Relaxed structures from a DFT study of pyridine adsorbed on aminated monoclinic HfO2(001), with 3.8 bridging NH2 and 3.8 bridging OH per nm²

They can include metastable forms and reference structures, such as a clean host or a free molecule. Learned potentials proposed many of the starting structures, and made any amorphous part.

A slab (C5H29Hf32N9O64), relaxed in r2SCAN+rVV10 with the first 40 atoms held:
139
Lattice="10.179 0 0 0 10.3684 0 0 0 33" pbc="T T F"
H 4.284 1.05 5.001
H 9.373 1.047 5
H 4.287 6.232 5
H 9.374 6.232 5.001
H 3.098 2.048 5.49
H 8.188 2.046 5.488
H 3.101 7.231 5.486
H 8.187 7.23 5.488
N 3.767 1.36 5.815
N 8.857 1.359 5.814
N 3.769 6.543 5.813
N 8.856 6.543 5.814
O 4.429 3.962 6.258
O 9.518 3.962 6.258
O 4.428 9.146 6.258
O 9.518 9.146 6.258
H 0.518 0.019 6.366
H 5.608 0.019 6.365
H 0.519 5.203 6.365
H 5.607 5.203 6.369
O 1.145 0.739 6.639
O 6.234 0.739 6.64
O 1.146 5.925 6.638
O 6.234 5.923 6.642
Hf 2.993 4.974 7.156
Hf 8.082 4.974 7.157
Hf 2.992 10.159 7.157
Hf 8.082 10.158 7.157
Hf 5.071 2.413 7.383
Hf 10.161 2.412 7.382
Hf 5.071 7.597 7.383
Hf 10.16 7.596 7.383
O 1.775 3.385 7.637
O 6.864 3.384 7.637
O 1.775 8.568 7.637
O 6.864 8.569 7.637
O 3.574 1.24 8.471
O 8.664 1.239 8.471
O 3.574 6.424 8.47
O 8.663 6.423 8.471
O 4.041 3.897 8.773
O 9.126 3.897 8.78
O 4.038 9.081 8.772
O 9.128 9.081 8.773
O 0.784 1.688 9.326
O 5.87 1.692 9.328
O 0.781 6.872 9.327
O 5.873 6.875 9.33
Hf 2.465 2.776 9.654
Hf 7.549 2.779 9.662
Hf 2.463 7.958 9.653
Hf 7.555 7.96 9.658
Hf 4.696 0.222 10.107
Hf 9.784 0.225 10.109
Hf 4.709 5.402 10.113
Hf 9.784 5.408 10.112
O 1.318 4.299 10.363
O 6.418 4.302 10.381
O 1.314 9.481 10.368
O 6.411 9.486 10.362
O 3.127 1.332 11.045
O 8.214 1.336 11.047
O 3.134 6.515 11.041
O 8.214 6.516 11.056
O 3.628 3.836 11.325
O 3.617 9.025 11.323
O 8.714 9.018 11.328
O 8.716 3.845 11.351
O 0.332 0.872 12.015
O 5.431 0.868 12.007
O 5.433 6.047 12.024
O 0.343 6.055 12.011
Hf 2.052 4.941 12.259
Hf 7.163 4.956 12.301
Hf 2.048 10.133 12.262
Hf 7.15 10.136 12.259
Hf 4.295 2.399 12.714
Hf 9.373 2.412 12.734
Hf 4.274 7.579 12.704
Hf 9.371 7.576 12.728
O 0.902 3.451 13.023
O 5.999 3.457 13.03
O 0.883 8.654 13.041
O 5.969 8.656 13.018
O 2.713 1.272 13.604
O 7.798 1.28 13.611
O 2.692 6.454 13.595
O 7.81 6.472 13.639
O 3.189 3.928 13.886
O 3.18 9.121 13.892
O 8.268 9.129 13.885
O 8.296 3.967 13.959
O 4.965 1.803 14.743
O 4.928 7.009 14.722
O 10.058 1.796 14.751
O 10.047 7.003 14.773
Hf 1.683 2.735 14.968
Hf 6.775 2.75 14.98
Hf 1.677 7.941 14.974
Hf 6.736 7.945 14.951
Hf 3.754 0.204 15.217
Hf 8.839 0.199 15.218
Hf 3.757 5.381 15.198
Hf 8.832 5.436 15.366
O 0.525 4.407 15.669
O 5.591 4.428 15.669
O 0.524 9.626 15.705
O 5.608 9.63 15.703
H 1.151 5.126 15.93
H 6.214 5.177 15.924
H 1.148 10.348 15.987
H 6.241 10.35 15.981
O 2.32 1.208 16.137
O 7.4 1.192 16.135
O 2.334 6.401 16.117
O 7.23 6.373 16.101
N 2.991 3.806 16.542
N 8.078 8.959 16.526
N 8.017 3.773 16.584
N 2.983 8.992 16.552
H 3.67 3.116 16.841
H 8.778 8.286 16.819
H 8.704 3.096 16.895
H 3.651 8.3 16.868
H 7.471 4.017 17.402
H 2.45 4.052 17.363
H 7.576 9.244 17.358
H 2.465 9.302 17.366
H 1.319 6.012 17.75
N 9.438 6.103 17.85
H 7.423 6.298 18.151
C 0.472 6.093 18.422
C 8.38 6.269 18.66
C 0.667 6.232 19.79
C 8.488 6.414 20.034
H 1.675 6.219 20.184
C 9.747 6.392 20.617
H 7.593 6.544 20.628
H 9.866 6.501 21.689

A slab (C5H29Hf32N9O64), relaxed in r2SCAN+rVV10 with the first 40 atoms held:
139
Lattice="10.179 0 0 0 10.3684 0 0 0 33" pbc="T T F"
H 4.284 1.05 5.001
H 9.373 1.047 5
H 4.287 6.232 5
H 9.374 6.232 5.001
H 3.098 2.048 5.49
H 8.188 2.046 5.488
H 3.101 7.231 5.486
H 8.187 7.23 5.488
N 3.767 1.36 5.815
N 8.857 1.359 5.814
N 3.769 6.543 5.813
N 8.856 6.543 5.814
O 4.429 3.962 6.258
O 9.518 3.962 6.258
O 4.428 9.146 6.258
O 9.518 9.146 6.258
H 0.518 0.019 6.366
H 5.608 0.019 6.365
H 0.519 5.203 6.365
H 5.607 5.203 6.369
O 1.145 0.739 6.639
O 6.234 0.739 6.64
O 1.146 5.925 6.638
O 6.234 5.923 6.642
Hf 2.993 4.974 7.156
Hf 8.082 4.974 7.157
Hf 2.992 10.159 7.157
Hf 8.082 10.158 7.157
Hf 5.071 2.413 7.383
Hf 10.161 2.412 7.382
Hf 5.071 7.597 7.383
Hf 10.16 7.596 7.383
O 1.775 3.385 7.637
O 6.864 3.384 7.637
O 1.775 8.568 7.637
O 6.864 8.569 7.637
O 3.574 1.24 8.471
O 8.664 1.239 8.471
O 3.574 6.424 8.47
O 8.663 6.423 8.471
O 4.038 3.897 8.772
O 9.128 3.897 8.773
O 4.041 9.082 8.773
O 9.125 9.081 8.78
O 0.781 1.689 9.327
O 5.873 1.69 9.33
O 0.783 6.872 9.326
O 5.87 6.878 9.328
Hf 2.463 2.775 9.653
Hf 7.556 2.776 9.657
Hf 2.465 7.96 9.654
Hf 7.549 7.964 9.662
Hf 4.709 0.218 10.113
Hf 9.784 0.225 10.112
Hf 4.696 5.407 10.106
Hf 9.784 5.41 10.109
O 1.313 4.297 10.368
O 6.411 4.302 10.362
O 1.318 9.484 10.363
O 6.418 9.486 10.381
O 3.134 1.331 11.041
O 3.127 6.517 11.044
O 8.214 6.521 11.047
O 8.214 1.332 11.056
O 3.617 3.842 11.322
O 8.714 3.834 11.327
O 3.628 9.021 11.325
O 8.716 9.031 11.351
O 0.343 0.872 12.01
O 5.434 0.864 12.024
O 0.332 6.058 12.015
O 5.431 6.053 12.007
Hf 2.048 4.951 12.262
Hf 7.15 4.953 12.259
Hf 2.052 10.127 12.259
Hf 7.163 10.142 12.301
Hf 4.274 2.396 12.704
Hf 9.371 2.393 12.727
Hf 4.296 7.584 12.714
Hf 9.373 7.597 12.734
O 0.883 3.471 13.041
O 5.969 3.474 13.018
O 0.902 8.637 13.024
O 5.999 8.643 13.031
O 2.693 1.272 13.595
O 7.811 1.29 13.638
O 2.713 6.458 13.604
O 7.798 6.466 13.611
O 3.181 3.939 13.891
O 8.268 3.946 13.884
O 3.189 9.114 13.886
O 8.296 9.152 13.96
O 4.928 1.826 14.721
O 4.965 6.989 14.743
O 10.048 1.821 14.773
O 10.058 6.983 14.751
Hf 1.677 2.758 14.972
Hf 6.736 2.763 14.951
Hf 1.683 7.921 14.969
Hf 6.775 7.936 14.981
Hf 3.758 0.199 15.198
Hf 3.754 5.391 15.216
Hf 8.839 5.385 15.218
Hf 8.832 0.254 15.367
O 0.523 4.443 15.705
O 5.608 4.448 15.702
O 0.525 9.593 15.672
O 5.591 9.614 15.669
H 1.151 10.312 15.932
H 6.214 10.363 15.924
H 1.147 5.165 15.987
H 6.241 5.167 15.981
O 2.334 1.219 16.116
O 7.229 1.19 16.101
O 2.32 6.394 16.137
O 7.401 6.379 16.135
N 8.077 3.777 16.525
N 2.991 8.992 16.543
N 2.982 3.809 16.551
N 8.018 8.96 16.585
H 8.777 3.104 16.817
H 3.669 8.303 16.843
H 3.651 3.117 16.867
H 8.705 8.283 16.896
H 2.464 4.12 17.365
H 7.575 4.063 17.358
H 2.45 9.24 17.363
H 7.472 9.205 17.403
H 1.317 0.849 17.748
N 9.436 0.932 17.849
H 7.421 1.122 18.152
C 0.47 0.938 18.419
C 8.378 1.106 18.659
C 0.668 1.106 19.783
C 8.489 1.277 20.029
H 1.678 1.107 20.175
C 9.749 1.275 20.61
H 7.594 1.413 20.623
H 9.87 1.408 21.678

A slab (C5H29Hf32N9O64), relaxed in r2SCAN+rVV10 with the first 40 atoms held:
139
Lattice="10.179 0 0 0 10.3684 0 0 0 33" pbc="T T F"
H 4.284 1.05 5.001
H 9.373 1.047 5
H 4.287 6.232 5
H 9.374 6.232 5.001
H 3.098 2.048 5.49
H 8.188 2.046 5.488
H 3.101 7.231 5.486
H 8.187 7.23 5.488
N 3.767 1.36 5.815
N 8.857 1.359 5.814
N 3.769 6.543 5.813
N 8.856 6.543 5.814
O 4.429 3.962 6.258
O 9.518 3.962 6.258
O 4.428 9.146 6.258
O 9.518 9.146 6.258
H 0.518 0.019 6.366
H 5.608 0.019 6.365
H 0.519 5.203 6.365
H 5.607 5.203 6.369
O 1.145 0.739 6.639
O 6.234 0.739 6.64
O 1.146 5.925 6.638
O 6.234 5.923 6.642
Hf 2.993 4.974 7.156
Hf 8.082 4.974 7.157
Hf 2.992 10.159 7.157
Hf 8.082 10.158 7.157
Hf 5.071 2.413 7.383
Hf 10.161 2.412 7.382
Hf 5.071 7.597 7.383
Hf 10.16 7.596 7.383
O 1.775 3.385 7.637
O 6.864 3.384 7.637
O 1.775 8.568 7.637
O 6.864 8.569 7.637
O 3.574 1.24 8.471
O 8.664 1.239 8.471
O 3.574 6.424 8.47
O 8.663 6.423 8.471
O 4.039 3.897 8.771
O 9.127 3.897 8.774
O 4.042 9.082 8.772
O 9.126 9.082 8.779
O 0.78 1.691 9.329
O 5.873 1.691 9.331
O 0.781 6.875 9.328
O 5.869 6.879 9.329
Hf 2.465 2.773 9.652
Hf 7.555 2.776 9.659
Hf 2.464 7.961 9.653
Hf 7.55 7.964 9.662
Hf 4.709 0.217 10.113
Hf 9.785 0.224 10.112
Hf 4.697 5.406 10.105
Hf 9.783 5.409 10.109
O 1.316 4.299 10.362
O 6.413 4.304 10.361
O 1.322 9.49 10.357
O 6.419 9.488 10.38
O 3.134 1.33 11.043
O 3.127 6.517 11.041
O 8.213 6.521 11.048
O 8.214 1.333 11.059
O 3.619 3.838 11.319
O 8.713 3.835 11.332
O 3.628 9.021 11.321
O 8.716 9.03 11.347
O 0.339 0.866 12.016
O 5.433 0.86 12.025
O 0.329 6.048 12.014
O 5.428 6.049 12.01
Hf 2.047 4.946 12.255
Hf 7.148 4.949 12.262
Hf 2.051 10.125 12.258
Hf 7.167 10.143 12.299
Hf 4.28 2.395 12.704
Hf 9.371 2.394 12.732
Hf 4.294 7.587 12.708
Hf 9.371 7.592 12.73
O 0.887 3.467 13.034
O 5.977 3.462 13.013
O 0.911 8.616 12.998
O 5.999 8.644 13.026
O 2.696 1.273 13.599
O 7.807 1.286 13.649
O 2.714 6.455 13.597
O 7.792 6.461 13.612
O 3.183 3.936 13.885
O 8.268 3.94 13.898
O 3.191 9.117 13.881
O 8.297 9.149 13.952
O 4.934 1.827 14.734
O 4.954 7.009 14.744
O 10.057 6.975 14.744
O 10.052 1.833 14.765
Hf 1.691 2.745 14.967
Hf 6.736 2.758 14.966
Hf 1.688 7.914 14.953
Hf 6.766 7.954 14.971
Hf 3.749 0.202 15.207
Hf 3.748 5.397 15.203
Hf 8.832 5.386 15.222
Hf 8.85 0.259 15.359
O 0.547 9.583 15.599
O 0.513 4.441 15.706
O 5.597 4.47 15.659
O 5.603 9.641 15.673
H 6.223 5.191 15.94
H 1.146 10.289 15.945
H 6.221 0.004 15.962
H 1.141 5.165 15.976
O 2.331 1.217 16.128
O 2.309 6.387 16.135
O 7.4 6.408 16.133
O 7.307 1.233 16.154
N 2.987 3.815 16.543
N 2.984 8.987 16.539
N 7.996 3.838 16.562
N 8.022 8.976 16.579
H 3.644 3.116 16.87
H 8.524 3.068 16.945
H 8.63 8.215 16.857
H 3.652 8.296 16.86
H 0.1 2.842 17.278
H 7.433 4.199 17.323
H 2.48 4.148 17.353
H 7.481 9.237 17.396
H 2.463 9.292 17.354
N 9.896 0.843 17.665
C 0.203 2.043 18.003
H 9.71 9.248 18.24
C 10.08 10.217 18.543
C 0.833 2.304 19.211
H 1.192 3.304 19.418
C 0.535 0.012 19.764
C 1.005 1.27 20.114
H 0.654 9.529 20.422
H 1.502 1.434 21.062

A slab (C5H29Hf32N9O64), relaxed in r2SCAN+rVV10 with the first 40 atoms held:
139
Lattice="10.179 0 0 0 10.3684 0 0 0 33" pbc="T T F"
H 4.284 1.05 5.001
H 9.373 1.047 5
H 4.287 6.232 5
H 9.374 6.232 5.001
H 3.098 2.048 5.49
H 8.188 2.046 5.488
H 3.101 7.231 5.486
H 8.187 7.23 5.488
N 3.767 1.36 5.815
N 8.857 1.359 5.814
N 3.769 6.543 5.813
N 8.856 6.543 5.814
O 4.429 3.962 6.258
O 9.518 3.962 6.258
O 4.428 9.146 6.258
O 9.518 9.146 6.258
H 0.518 0.019 6.366
H 5.608 0.019 6.365
H 0.519 5.203 6.365
H 5.607 5.203 6.369
O 1.145 0.739 6.639
O 6.234 0.739 6.64
O 1.146 5.925 6.638
O 6.234 5.923 6.642
Hf 2.993 4.974 7.156
Hf 8.082 4.974 7.157
Hf 2.992 10.159 7.157
Hf 8.082 10.158 7.157
Hf 5.071 2.413 7.383
Hf 10.161 2.412 7.382
Hf 5.071 7.597 7.383
Hf 10.16 7.596 7.383
O 1.775 3.385 7.637
O 6.864 3.384 7.637
O 1.775 8.568 7.637
O 6.864 8.569 7.637
O 3.574 1.24 8.471
O 8.664 1.239 8.471
O 3.574 6.424 8.47
O 8.663 6.423 8.471
O 4.042 3.898 8.772
O 9.126 3.897 8.779
O 4.039 9.082 8.771
O 9.127 9.081 8.774
O 0.782 1.691 9.328
O 5.87 1.694 9.329
O 0.779 6.876 9.33
O 5.872 6.876 9.331
Hf 2.465 2.776 9.653
Hf 7.55 2.78 9.661
Hf 2.465 7.957 9.652
Hf 7.555 7.96 9.659
Hf 4.697 0.222 10.105
Hf 9.784 0.225 10.109
Hf 4.709 5.401 10.112
Hf 9.785 5.408 10.112
O 1.323 4.307 10.357
O 6.42 4.303 10.379
O 1.317 9.484 10.362
O 6.413 9.488 10.361
O 3.128 1.332 11.042
O 8.214 1.337 11.048
O 3.135 6.514 11.043
O 8.214 6.517 11.06
O 3.629 3.837 11.32
O 8.717 3.845 11.347
O 3.62 9.022 11.319
O 8.714 9.019 11.332
O 0.329 0.862 12.014
O 5.429 0.865 12.01
O 0.339 6.049 12.017
O 5.434 6.044 12.025
Hf 2.052 4.941 12.258
Hf 7.167 4.959 12.299
Hf 2.048 10.13 12.255
Hf 7.149 10.133 12.263
Hf 4.295 2.403 12.708
Hf 9.372 2.407 12.729
Hf 4.281 7.579 12.704
Hf 9.373 7.578 12.732
O 0.913 3.429 12.996
O 6 3.459 13.026
O 0.889 8.65 13.033
O 5.978 8.646 13.014
O 2.716 1.27 13.597
O 7.794 1.276 13.613
O 2.698 6.457 13.599
O 7.808 6.47 13.649
O 3.193 3.933 13.88
O 3.184 9.12 13.885
O 8.269 9.124 13.898
O 8.299 3.965 13.952
O 4.955 1.824 14.744
O 10.058 1.791 14.744
O 4.936 7.01 14.734
O 10.053 7.018 14.766
Hf 1.69 2.729 14.952
Hf 6.768 2.769 14.971
Hf 1.693 7.929 14.967
Hf 6.738 7.942 14.966
Hf 3.75 0.212 15.203
Hf 8.834 0.201 15.222
Hf 3.752 5.385 15.206
Hf 8.852 5.443 15.358
O 0.55 4.401 15.592
O 5.605 4.456 15.673
O 0.516 9.625 15.705
O 5.599 9.654 15.66
H 6.225 0.006 15.942
H 1.15 5.107 15.937
H 6.223 5.187 15.963
H 1.143 10.351 15.975
O 2.311 1.202 16.135
O 7.403 1.223 16.133
O 2.333 6.4 16.127
O 7.309 6.417 16.155
N 2.985 3.802 16.538
N 2.989 8.998 16.544
N 8.026 3.792 16.579
N 8.001 9.02 16.561
H 8.632 3.029 16.856
H 3.652 3.112 16.86
H 8.53 8.25 16.942
H 3.645 8.299 16.872
H 0.1 8.026 17.298
H 7.439 9.378 17.325
H 2.464 4.109 17.352
H 7.487 4.054 17.397
H 2.481 9.333 17.353
N 9.911 6.02 17.666
C 0.224 7.216 18.009
H 9.742 4.049 18.218
C 10.12 5.013 18.525
C 0.89 7.46 19.201
H 1.254 8.457 19.413
C 0.612 5.159 19.728
C 1.092 6.412 20.081
H 0.752 4.298 20.368
H 1.62 6.562 21.015
